Relaxed surfaces of MoMnO4 (C2/m)

Miller indices refer to the conventional cell with roughly a = 10.5 Å, b = 9.5 Å, c = 7.2 Å, beta = 106.3°. A slab's termination, or an adsorbate's site, needn't be the most stable one. Unless it was free, the lattice is the bulk crystal's, which may come from another functional.

A (110) slab with H added as an adsorbate (HMn16Mo16O64, net moment 1 μB), relaxed in r2SCAN+U with the first 28 atoms held:
97
Lattice="8.9699 0 0 0.116 11.104 0 0 0 26.8993" pbc="T T F"
O 0.301 4.26 6.254
O 4.844 9.82 6.258
O 6.203 1.381 6.418
O 6.326 4.161 6.382
O 1.771 6.932 6.425
O 1.904 9.712 6.38
O 3.278 1.256 6.49
O 7.826 6.801 6.493
O 0.432 1.19 6.605
O 3.106 4.335 6.609
O 4.978 6.749 6.592
O 7.65 9.884 6.604
Mn 7.935 2.689 6.668
Mn 3.509 8.241 6.665
Mn 4.601 2.863 6.772
Mn 0.174 8.414 6.77
Mo 1.891 0.31 7.037
Mo 1.615 5.189 6.975
Mo 6.43 5.864 7.035
Mo 6.163 10.744 6.974
O 8.108 2.648 8.731
O 1.327 5.25 8.704
O 3.697 8.204 8.726
O 5.882 10.812 8.704
O 2.038 0.127 8.771
O 4.545 3.225 8.811
O 6.569 5.688 8.77
O 0.116 8.777 8.809
Mo 3.895 7.972 10.445
Mo 8.317 2.42 10.451
Mo 4.142 3.123 10.509
Mo 8.684 8.671 10.505
Mn 2.268 0.058 10.842
O 3.996 1.344 10.803
O 0.803 1.547 10.836
O 2.602 3.893 10.784
Mn 1.18 5.44 10.801
O 8.524 6.901 10.831
O 5.344 7.085 10.804
O 7.157 9.453 10.813
Mn 5.722 10.996 10.802
Mn 6.802 5.599 10.855
O 2.522 7.044 11.043
O 6.954 1.484 11.051
O 8.419 4.073 11.246
O 4.002 9.635 11.223
O 5.41 4.073 11.372
O 0.984 9.611 11.373
O 1.062 5.666 13.012
O 2.434 0.167 13.135
O 5.45 0.175 13.053
O 6.969 5.704 13.204
O 3.848 2.789 13.274
O 8.487 8.252 13.429
O 8.279 0.286 13.532
O 5.652 8.286 13.473
Mn 4.165 9.737 13.522
O 6.87 2.848 13.591
Mn 8.593 4.175 13.559
Mn 5.263 4.321 13.627
O 3.859 5.896 13.561
O 2.468 8.416 13.589
Mn 0.855 9.866 13.572
O 1.072 2.668 13.834
Mo 6.765 1.071 13.897
Mo 2.315 6.634 13.879
Mo 2.574 1.796 13.974
Mo 7.052 7.378 13.963
O 6.448 0.933 15.609
O 2.994 1.472 15.64
O 8.522 4.241 15.628
O 1.929 6.492 15.578
O 4.48 9.646 15.6
O 4.98 4.542 15.708
O 7.122 7.229 15.699
O 0.938 10.124 15.669
Mo 8.912 3.931 17.309
Mo 4.435 9.57 17.336
Mo 4.81 4.708 17.449
Mo 0.78 9.985 17.391
O 1.516 3.16 17.456
Mn 1.752 6.861 17.628
Mn 6.643 1.073 17.652
Mn 3.074 1.731 17.681
Mn 7.425 7.196 17.754
O 2.763 8.999 17.769
O 8.152 10.781 17.84
O 4.659 0.138 17.938
O 3.425 5.722 17.889
O 0.226 8.242 17.92
O 5.657 8.471 17.925
O 7.712 2.807 17.992
O 4.6 3.045 18.1
O 6.259 5.5 18.072
O 0.094 5.551 18.085
O 1.551 0.416 18.387
H 0.818 0.984 18.664

A (110) slab with H added as an adsorbate (HMn16Mo16O64, net moment 1 μB), relaxed in r2SCAN+U with the first 28 atoms held:
97
Lattice="8.9699 0 0 0.116 11.104 0 0 0 26.8993" pbc="T T F"
O 0.301 4.26 6.254
O 4.844 9.82 6.258
O 6.203 1.381 6.418
O 6.326 4.161 6.382
O 1.771 6.932 6.425
O 1.904 9.712 6.38
O 3.278 1.256 6.49
O 7.826 6.801 6.493
O 0.432 1.19 6.605
O 3.106 4.335 6.609
O 4.978 6.749 6.592
O 7.65 9.884 6.604
Mn 7.935 2.689 6.668
Mn 3.509 8.241 6.665
Mn 4.601 2.863 6.772
Mn 0.174 8.414 6.77
Mo 1.891 0.31 7.037
Mo 1.615 5.189 6.975
Mo 6.43 5.864 7.035
Mo 6.163 10.744 6.974
O 8.108 2.648 8.731
O 1.327 5.25 8.704
O 3.697 8.204 8.726
O 5.882 10.812 8.704
O 2.038 0.127 8.771
O 4.545 3.225 8.811
O 6.569 5.688 8.77
O 0.116 8.777 8.809
Mo 8.321 2.42 10.449
Mo 3.892 7.971 10.444
Mo 4.14 3.122 10.508
Mo 8.682 8.671 10.506
O 3.991 1.347 10.817
O 0.81 1.55 10.827
O 2.605 3.895 10.802
Mn 1.177 5.443 10.8
O 8.524 6.898 10.821
O 5.336 7.077 10.809
O 7.148 9.444 10.801
Mn 5.726 10.997 10.8
Mn 2.26 0.052 10.85
Mn 6.803 5.599 10.852
O 2.514 7.05 11.037
O 6.963 1.478 11.052
O 8.42 4.077 11.239
O 3.998 9.635 11.224
O 5.406 4.067 11.376
O 0.971 9.62 11.381
O 5.474 0.159 13.036
O 1.042 5.688 13.015
O 2.431 0.158 13.155
O 6.967 5.702 13.194
O 3.889 2.748 13.349
O 8.452 8.27 13.381
Mn 8.592 4.179 13.543
O 5.623 8.253 13.509
Mn 4.161 9.737 13.5
O 8.277 0.312 13.616
O 6.872 2.86 13.573
Mn 5.258 4.326 13.614
O 3.841 5.881 13.556
O 2.463 8.412 13.595
Mn 0.841 9.863 13.617
O 1.085 2.691 13.756
Mo 6.745 1.092 13.908
Mo 2.307 6.634 13.889
Mo 2.558 1.791 13.992
Mo 7.052 7.371 13.959
O 6.36 1.008 15.611
O 8.573 4.205 15.617
O 1.924 6.49 15.589
O 4.514 9.713 15.566
O 2.868 1.478 15.681
O 4.978 4.56 15.704
O 7.178 7.205 15.694
O 0.854 9.987 15.7
Mo 8.909 3.939 17.314
Mo 4.444 9.566 17.294
Mo 4.773 4.65 17.441
O 1.496 3.16 17.538
Mo 0.748 10.062 17.456
Mn 6.325 1.359 17.633
Mn 1.741 6.919 17.628
Mn 7.455 7.135 17.748
O 2.827 8.866 17.659
Mn 2.902 1.644 17.758
O 7.861 10.764 17.843
O 3.352 5.599 17.886
O 5.784 8.587 17.894
O 4.542 0.127 17.959
O 4.641 2.916 18.006
O 7.65 2.876 17.973
O 0.188 8.303 18.032
O 6.175 5.501 18.085
O 0.063 5.586 18.05
H 7.32 9.991 18.074
O 1.55 0.195 18.367
